Relaxed surfaces of Ti2AsTe2 (R-3m)

Miller indices refer to the conventional cell with roughly a = 3.7 Å, c = 29.7 Å. A slab's termination, or an adsorbate's site, needn't be the most stable one. Unless it was free, the lattice is the bulk crystal's, which may come from another functional.

A (0001) slab (2 As, 4 Te and 4 Ti atoms), relaxed in r2SCAN:
10
Lattice="3.7275 0 0 -1.8638 3.2281 0 0 0 30.9912" pbc="T T F"
Te 0 0 7.334
Ti 1.864 1.076 9.097
As 0 2.152 10.51
Ti 0 0 11.928
Te 1.864 1.076 13.685
Te 0 2.152 17.306
Ti 0 0 19.063
As 1.864 1.076 20.481
Ti 0 2.152 21.894
Te 0 0 23.657

A (20-25) slab (8 As, 16 Te and 16 Ti atoms), relaxed in r2SCAN:
40
Lattice="3.7275 0 0 -1.8638 20.5993 0 0 0 31.4194" pbc="T T F"
Te 1.864 0.536 7.113
Te 1.864 11.274 8.723
Ti 0 0.1 8.982
Te 0 2.384 10.337
As 0 19.513 10.321
Ti 0 10.843 10.596
As 1.864 9.666 11.939
Te 0 13.131 11.945
Ti 1.864 18.757 11.878
Ti 1.864 1.058 11.976
Te 0 17.142 13.1
As 0 0.031 13.421
Te 1.864 3.358 13.486
Ti 0 8.912 13.499
Ti 1.864 11.817 13.593
Te 1.864 7.299 14.718
Ti 0 19.434 14.771
Ti 0 1.976 15.031
As 0 10.786 15.038
Te 1.864 14.109 15.107
Te 1.864 18.054 16.313
As 1.864 0.779 16.381
Ti 1.864 9.589 16.389
Ti 0 12.73 16.648
Te 0 4.265 16.701
Ti 1.864 20.346 17.826
Ti 1.864 2.652 17.921
Te 0 8.207 17.933
As 1.864 11.533 17.998
Te 0 15.021 18.32
Ti 0 10.506 19.443
As 0 1.898 19.481
Ti 1.864 13.406 19.541
Te 0 19.033 19.474
Ti 1.864 0.721 20.824
Te 1.864 9.181 21.083
As 0 12.651 21.099
Ti 1.864 11.465 22.437
Te 0 0.29 22.696
Te 0 11.028 24.306

A (02-27) slab (8 As, 16 Te and 16 Ti atoms), relaxed in r2SCAN:
40
Lattice="3.7275 0 0 1.8638 21.2631 0 0 0 27.0418" pbc="T T F"
Te 3.728 21.08 6.775
Ti 1.864 19.534 7.924
As 3.728 17.772 8.229
Te 1.864 10.024 8.425
Te 3.728 14.174 8.929
Ti 1.864 16.203 8.982
Ti 3.728 8.417 9.499
As 1.864 6.651 9.784
Te 1.864 20.479 10.402
Te 1.864 3.046 10.474
Ti 3.728 5.076 10.531
Ti 3.728 18.425 10.863
As 1.864 16.722 11.354
Ti 3.728 14.944 11.66
Te 3.728 9.317 11.987
Te 1.864 12.903 11.994
Ti 1.864 7.268 12.436
As 3.728 5.563 12.909
Ti 1.864 3.789 13.213
Te 3.728 19.282 13.475
Te 3.728 1.748 13.567
Ti 1.864 17.242 13.829
As 3.728 15.468 14.133
Ti 1.864 13.763 14.606
Te 1.864 8.128 15.048
Te 3.728 11.714 15.055
Ti 3.728 6.087 15.382
As 1.864 4.309 15.688
Ti 3.728 2.605 16.179
Ti 3.728 15.955 16.511
Te 1.864 0.552 16.64
Te 1.864 17.985 16.568
As 1.864 14.38 17.258
Ti 3.728 12.614 17.543
Ti 1.864 4.827 18.059
Te 3.728 6.857 18.113
Te 1.864 11.007 18.617
As 3.728 3.259 18.813
Ti 1.864 1.497 19.118
Te 1.864 21.214 20.266

A (10-14) slab (6 As, 12 Te and 12 Ti atoms), relaxed in r2SCAN:
30
Lattice="3.7275 0 0 0 10.8338 0 0 0 35.9845" pbc="T T F"
Te 0 9.229 7.284
Ti 1.864 9.081 9.198
Te 1.864 0.695 10.226
As 0 8.076 10.677
Ti 0 10.416 12.014
Ti 1.864 7.541 12.313
Te 0 2.053 13.239
As 1.864 9.607 13.598
Te 0 6.145 13.786
Ti 1.864 0.902 14.973
Ti 0 8.658 15.126
Te 1.864 3.357 16.235
As 0 0 16.512
Te 1.864 7.48 16.799
Ti 0 2.163 17.922
Ti 1.864 9.953 18.063
Te 0 4.637 19.185
As 1.864 1.283 19.473
Te 0 8.759 19.749
Ti 1.864 3.458 20.859
Ti 0 0.381 21.011
Te 1.864 5.971 22.199
As 0 2.509 22.387
Te 1.864 10.063 22.746
Ti 0 4.576 23.671
Ti 1.864 1.7 23.971
As 1.864 4.04 25.308
Te 0 0.587 25.759
Ti 0 3.036 26.786
Te 1.864 2.887 28.701

A (01-15) slab (6 As, 12 Te and 12 Ti atoms), relaxed in r2SCAN:
30
Lattice="3.7275 0 0 1.8638 11.3046 0 0 0 29.6592" pbc="T T F"
Te 1.864 8.641 6.743
As 1.864 5.149 7.716
Ti 3.728 6.94 7.661
Te 1.864 1.48 8.031
Ti 3.728 3.503 8.264
Te 3.728 7.552 10.237
Ti 1.864 5.459 10.398
As 3.728 3.703 10.689
Ti 1.864 1.912 10.845
Te 1.864 11.17 10.908
Te 1.864 5.952 13.104
Ti 3.728 3.878 13.217
As 1.864 2.109 13.424
Ti 3.728 0.346 13.65
Te 3.728 9.589 13.72
Te 3.728 4.352 15.939
Ti 1.864 2.29 16.009
As 3.728 0.527 16.235
Ti 3.728 10.063 16.443
Te 1.864 7.989 16.555
Ti 3.728 0.724 18.814
Te 1.864 2.771 18.752
As 3.728 10.237 18.97
Ti 1.864 8.481 19.261
Te 3.728 6.389 19.422
Ti 3.728 10.437 21.395
Te 3.728 1.156 21.628
As 1.864 8.791 21.943
Ti 3.728 7 21.999
Te 1.864 5.3 22.916

A (01-12) slab (5 As, 10 Te and 10 Ti atoms), relaxed in r2SCAN:
25
Lattice="3.7275 0 0 0 10.1724 0 0 0 30.1838" pbc="T T F"
Te 0 1.583 6.807
Ti 1.864 0.256 8.203
As 0 8.737 8.781
Ti 1.864 7.321 9.774
Te 0 5.321 10.092
Te 1.864 1.586 10.496
Ti 0 9.803 11.267
As 1.864 8.198 12.04
Ti 0 6.517 12.699
Te 1.864 4.556 13.291
Te 0 0.873 13.712
Ti 1.864 9.085 14.423
As 0 7.441 15.092
Ti 1.864 5.796 15.761
Te 0 3.836 16.472
Te 1.864 0.152 16.893
Ti 0 8.364 17.485
As 1.864 6.683 18.144
Ti 0 5.078 18.916
Te 1.864 3.123 19.688
Te 0 9.56 20.092
Ti 1.864 7.56 20.41
As 0 6.144 21.403
Ti 1.864 4.453 21.981
Te 0 3.125 23.377

A (10-11) slab (5 As, 10 Te and 10 Ti atoms), relaxed in r2SCAN:
25
Lattice="3.7275 0 0 -1.8638 10.0002 0 0 0 32.5" pbc="T T F"
Te 0 1.918 6.97
Ti 1.864 1.202 8.752
As 1.864 9.812 9.874
Te 1.864 3.235 10.462
Ti 0 8.814 11.279
Ti 0 1.654 11.855
Te 1.864 7.037 12.249
As 1.864 0.399 13.12
Te 0 3.639 13.747
Ti 1.864 9.032 14.303
Ti 1.864 2.026 15.071
Te 0 7.377 15.511
As 0 0.695 16.25
Te 1.864 4.013 16.989
Ti 0 9.363 17.429
Ti 0 2.358 18.197
Te 1.864 7.751 18.753
As 1.864 0.99 19.38
Te 0 4.352 20.251
Ti 1.864 9.735 20.645
Ti 1.864 2.576 21.221
Te 0 8.155 22.038
As 0 1.578 22.625
Ti 1.864 0.188 23.748
Te 1.864 9.472 25.53
